Relaxed surfaces of Th2Pt2Au (P4/mbm)

Miller indices refer to the conventional cell with roughly a = 7.9 Å, c = 3.8 Å. A slab's termination, or an adsorbate's site, needn't be the most stable one. Unless it was free, the lattice is the bulk crystal's, which may come from another functional.

A (201) slab with H added as an adsorbate (8 Au, 1 H, 16 Pt and 16 Th atoms), relaxed in RPBE with the first 20 atoms held:
41
Lattice="7.9171 0 0 0 11.0149 0 0 0 25.2923" pbc="T T F"
Pt 5.043 4.806 6.768
Pt 6.833 10.314 6.768
Th 5.169 1.605 7.013
Th 6.707 7.112 7.013
Th 1.35 0.754 7.716
Au 0.066 4.293 7.668
Th 2.609 6.262 7.716
Au 3.892 9.8 7.668
Pt 2.903 3.184 7.876
Pt 1.056 8.691 7.876
Pt 6.871 1.879 9.234
Pt 5.005 7.386 9.234
Th 5.323 4.341 9.616
Th 6.553 9.848 9.616
Au 4.027 1.221 10.113
Au 7.849 6.729 10.113
Th 1.444 3.455 10.435
Th 2.514 8.963 10.435
Pt 1.027 0.463 10.668
Pt 2.932 5.97 10.668
Pt 6.89 4.508 12.122
Pt 4.99 9.99 12.135
Th 6.477 1.503 12.339
Th 5.36 7.017 12.357
Au 3.923 3.81 12.719
Au 0.045 9.444 12.867
Th 2.607 0.616 13.176
Th 1.376 6.161 13.179
Pt 1.09 3.135 13.508
Pt 2.887 8.61 13.588
Pt 6.871 7.172 14.81
Pt 5.008 1.746 14.889
Au 7.915 0.828 15.06
Th 6.582 4.165 15.07
Au 4.016 6.176 15.125
Th 5.388 9.711 15.172
Th 2.744 3.332 15.776
Th 1.108 8.873 15.877
Pt 2.876 0.114 16
Pt 1.095 5.631 16.024
H 7.03 9.509 16.779

A (201) slab with H added as an adsorbate (8 Au, 1 H, 16 Pt and 16 Th atoms), relaxed in RPBE with the first 20 atoms held:
41
Lattice="7.9171 0 0 0 11.0149 0 0 0 25.2923" pbc="T T F"
Pt 5.043 4.806 6.768
Pt 6.833 10.314 6.768
Th 5.169 1.605 7.013
Th 6.707 7.112 7.013
Th 1.35 0.754 7.716
Au 0.066 4.293 7.668
Th 2.609 6.262 7.716
Au 3.892 9.8 7.668
Pt 2.903 3.184 7.876
Pt 1.056 8.691 7.876
Pt 6.871 1.879 9.234
Pt 5.005 7.386 9.234
Th 5.323 4.341 9.616
Th 6.553 9.848 9.616
Au 4.027 1.221 10.113
Au 7.849 6.729 10.113
Th 1.444 3.455 10.435
Th 2.514 8.963 10.435
Pt 1.027 0.463 10.668
Pt 2.932 5.97 10.668
Pt 6.876 4.491 12.135
Pt 4.991 10.015 12.115
Th 6.482 1.508 12.364
Th 5.4 7.011 12.364
Au 3.892 3.801 12.719
Au 0.059 9.243 12.68
Th 2.601 0.623 13.169
Th 1.365 6.141 13.189
Pt 1.054 3.097 13.536
Pt 2.936 8.6 13.54
Pt 5.019 1.779 14.908
Pt 6.831 7.281 14.912
Au 7.879 0.666 15.111
Th 6.571 4.196 15.13
Au 4.001 6.148 15.138
Th 5.327 9.724 15.061
Th 2.677 3.331 15.803
Th 1.243 8.801 15.781
Pt 2.885 0.157 16.008
Pt 1.094 5.754 16.076
H 0.503 4.193 16.856

A (201) slab with CO added as an adsorbate (8 Au, 1 C, 1 O, 16 Pt and 16 Th atoms), relaxed in RPBE with the first 20 atoms held:
42
Lattice="7.9171 0 0 0 11.0149 0 0 0 25.2923" pbc="T T F"
Pt 5.043 4.806 6.768
Pt 6.833 10.314 6.768
Th 5.169 1.605 7.013
Th 6.707 7.112 7.013
Th 1.35 0.754 7.716
Au 0.066 4.293 7.668
Th 2.609 6.262 7.716
Au 3.892 9.8 7.668
Pt 2.903 3.184 7.876
Pt 1.056 8.691 7.876
Pt 6.871 1.879 9.234
Pt 5.005 7.386 9.234
Th 5.323 4.341 9.616
Th 6.553 9.848 9.616
Au 4.027 1.221 10.113
Au 7.849 6.729 10.113
Th 1.444 3.455 10.435
Th 2.514 8.963 10.435
Pt 1.027 0.463 10.668
Pt 2.932 5.97 10.668
Pt 6.867 4.495 12.116
Pt 4.969 10.006 12.108
Th 5.39 7.019 12.336
Th 6.491 1.517 12.37
Au 3.914 3.76 12.689
Au 0.068 9.301 12.71
Th 2.585 0.646 13.183
Th 1.365 6.098 13.18
Pt 1.074 3.09 13.536
Pt 2.895 8.584 13.525
Pt 4.987 1.627 14.836
Pt 6.871 7.316 14.853
Au 7.875 0.672 15.118
Th 5.298 9.691 15.066
Th 6.415 4.245 15.168
Au 4.007 6.453 15.227
Th 1.239 8.814 15.787
Pt 2.856 0.089 16.043
Th 2.76 3.315 16.005
Pt 1.031 5.676 15.953
C 4.727 4.691 16.738
O 3.895 4.458 17.698

A (201) slab with CO added as an adsorbate (8 Au, 1 C, 1 O, 16 Pt and 16 Th atoms), relaxed in RPBE with the first 20 atoms held:
42
Lattice="7.9171 0 0 0 11.0149 0 0 0 25.2923" pbc="T T F"
Pt 5.043 4.806 6.768
Pt 6.833 10.314 6.768
Th 5.169 1.605 7.013
Th 6.707 7.112 7.013
Th 1.35 0.754 7.716
Au 0.066 4.293 7.668
Th 2.609 6.262 7.716
Au 3.892 9.8 7.668
Pt 2.903 3.184 7.876
Pt 1.056 8.691 7.876
Pt 6.871 1.879 9.234
Pt 5.005 7.386 9.234
Th 5.323 4.341 9.616
Th 6.553 9.848 9.616
Au 4.027 1.221 10.113
Au 7.849 6.729 10.113
Th 1.444 3.455 10.435
Th 2.514 8.963 10.435
Pt 1.027 0.463 10.668
Pt 2.932 5.97 10.668
Pt 6.891 4.486 12.126
Pt 4.991 10.004 12.124
Th 6.477 1.504 12.371
Th 5.392 7 12.365
Au 3.888 3.764 12.675
Au 0.057 9.267 12.699
Th 2.608 0.636 13.176
Th 1.344 6.147 13.163
Pt 2.923 8.595 13.55
Pt 1.046 3.088 13.576
Pt 5.028 1.785 14.929
Pt 6.934 7.232 14.89
Au 7.855 0.645 15.102
Th 6.574 4.218 15.094
Au 3.975 6.19 15.121
Th 5.323 9.683 15.07
Th 2.755 3.406 15.768
Th 1.241 8.838 15.792
Pt 2.903 0.137 16.011
Pt 1.051 5.685 16.384
C 1.037 5.593 18.287
O 0.995 5.51 19.453

A (201) slab (8 Au, 16 Pt and 16 Th atoms), relaxed in RPBE with the first 20 atoms held:
40
Lattice="7.9171 0 0 0 11.0149 0 0 0 25.2923" pbc="T T F"
Pt 5.043 4.806 6.768
Pt 6.833 10.314 6.768
Th 5.169 1.605 7.013
Th 6.707 7.112 7.013
Th 1.35 0.754 7.716
Au 0.066 4.293 7.668
Th 2.609 6.262 7.716
Au 3.892 9.8 7.668
Pt 2.903 3.184 7.876
Pt 1.056 8.691 7.876
Pt 6.871 1.879 9.234
Pt 5.005 7.386 9.234
Th 5.323 4.341 9.616
Th 6.553 9.848 9.616
Au 4.027 1.221 10.113
Au 7.849 6.729 10.113
Th 1.444 3.455 10.435
Th 2.514 8.963 10.435
Pt 1.027 0.463 10.668
Pt 2.932 5.97 10.668
Pt 6.895 4.498 12.125
Pt 4.983 10.005 12.125
Th 6.472 1.507 12.365
Th 5.404 7.012 12.363
Au 3.891 3.727 12.662
Au 0.071 9.254 12.668
Th 2.597 0.63 13.175
Th 1.363 6.138 13.175
Pt 1.052 3.092 13.566
Pt 2.909 8.597 13.567
Pt 5.013 1.79 14.927
Pt 6.861 7.3 14.92
Au 7.844 0.681 15.124
Th 6.571 4.218 15.079
Au 4.028 6.19 15.128
Th 5.302 9.723 15.078
Th 2.757 3.377 15.782
Th 1.199 8.888 15.78
Pt 2.872 0.167 16.032
Pt 1.079 5.674 16.028
